Relaxed structures: P63/mmc MnSb(10-10) on Pa-3 CuS2(110)

2 cells of MnSb(10-10) on 1 of CuS2(110), with [0001] along [001]; the film is strained by +0.0% and −1.2% in the plane and +0.7% along its normal. The learned potential PET-MAD placed the film on the substrate, for up to three pairs of terminations. DFT then relaxed up to 6 Å on each side of the interface, with the rest of the substrate held and the rest of the film rigid, and the same atoms of each slab alone.

The interface (12 Cu, 16 Mn, 24 S and 16 Sb atoms), relaxed in r2SCAN+rVV10:
68
Lattice="5.7607 0 0 0 8.1468 0 0 0 40.32" pbc="T T F"
S 4.932 6.204 6.976
S 5.098 1.282 7.885
S 0.67 2.803 7.864
Cu 2.952 6.082 8.136
Cu 2.917 2.111 8.305
S 0.55 6.169 8.472
S 3.531 4.116 9.096
Cu 0.089 4.11 9.84
Cu 5.725 8.136 9.857
S 2.236 0.772 9.96
S 3.47 7.308 9.98
S 2.307 4.094 10.739
S 5.174 2.044 11.077
Cu 2.874 2.05 11.926
S 5.205 5.263 11.904
S 0.581 6.937 11.912
Cu 2.891 6.1 11.955
S 0.582 2.037 12.728
S 3.462 0 13.119
Cu 0.005 8.108 13.9
S 3.496 3.224 13.974
Cu 0.024 4.014 13.952
S 2.327 4.888 13.983
S 2.308 0.019 14.786
S 5.146 5.981 15.117
S 5.226 1.071 15.915
Cu 2.867 6.105 15.92
Cu 2.97 1.948 15.964
S 0.683 2.706 15.98
S 0.635 5.996 16.728
Cu 5.639 3.988 17.641
S 3.44 3.401 17.731
Cu 5.533 7.847 17.735
S 3.328 7.299 17.881
S 0.376 1.017 19.434
S 0.332 4.942 19.614
Sb 3.256 2.924 20.121
Sb 3.224 6.922 20.253
Mn 1.777 0.873 21.227
Mn 4.728 0.872 21.232
Mn 1.776 4.888 21.342
Mn 4.705 4.9 21.371
Sb 0.365 2.864 22.593
Sb 0.365 6.976 22.569
Sb 3.255 0.842 23.624
Sb 3.248 4.902 23.694
Mn 1.819 2.859 24.941
Mn 4.679 2.861 24.945
Mn 1.817 6.953 24.926
Mn 4.68 6.952 24.931
Sb 0.367 0.833 26.121
Sb 0.367 4.906 26.121
Sb 3.247 2.869 27.32
Sb 3.247 6.943 27.32
Mn 1.807 0.833 28.52
Mn 4.687 0.833 28.52
Mn 1.807 4.906 28.52
Mn 4.687 4.906 28.52
Sb 0.367 2.869 29.719
Sb 0.367 6.943 29.719
Sb 3.247 0.833 30.918
Sb 3.247 4.906 30.918
Mn 1.807 2.869 32.117
Mn 4.687 2.869 32.117
Mn 1.807 6.943 32.117
Mn 4.687 6.943 32.117
Sb 0.367 0.833 33.316
Sb 0.367 4.906 33.316

The strained slab of P63/mmc MnSb(10-10) alone (16 Mn and 16 Sb atoms), relaxed in r2SCAN+rVV10:
32
Lattice="5.7607 0 0 0 8.1468 0 0 0 26.88" pbc="T T F"
Sb 3.14 2.784 6.868
Sb 3.14 6.857 6.868
Mn 1.755 0.748 8.102
Mn 4.525 0.747 8.102
Mn 1.755 4.821 8.102
Mn 4.525 4.821 8.102
Sb 0.26 2.784 9.204
Sb 0.26 6.857 9.204
Sb 3.14 0.747 10.505
Sb 3.14 4.821 10.505
Mn 1.691 2.784 11.641
Mn 4.588 2.784 11.64
Mn 1.691 6.857 11.641
Mn 4.588 6.857 11.64
Sb 0.259 0.747 12.84
Sb 0.259 4.821 12.84
Sb 3.14 2.784 14.04
Sb 3.14 6.857 14.04
Mn 1.699 0.747 15.239
Mn 4.58 0.747 15.239
Mn 1.699 4.821 15.239
Mn 4.58 4.821 15.239
Sb 0.259 2.784 16.438
Sb 0.259 6.857 16.438
Sb 3.14 0.747 17.637
Sb 3.14 4.821 17.637
Mn 1.699 2.784 18.836
Mn 4.58 2.784 18.836
Mn 1.699 6.857 18.836
Mn 4.58 6.857 18.836
Sb 0.259 0.747 20.035
Sb 0.259 4.821 20.035
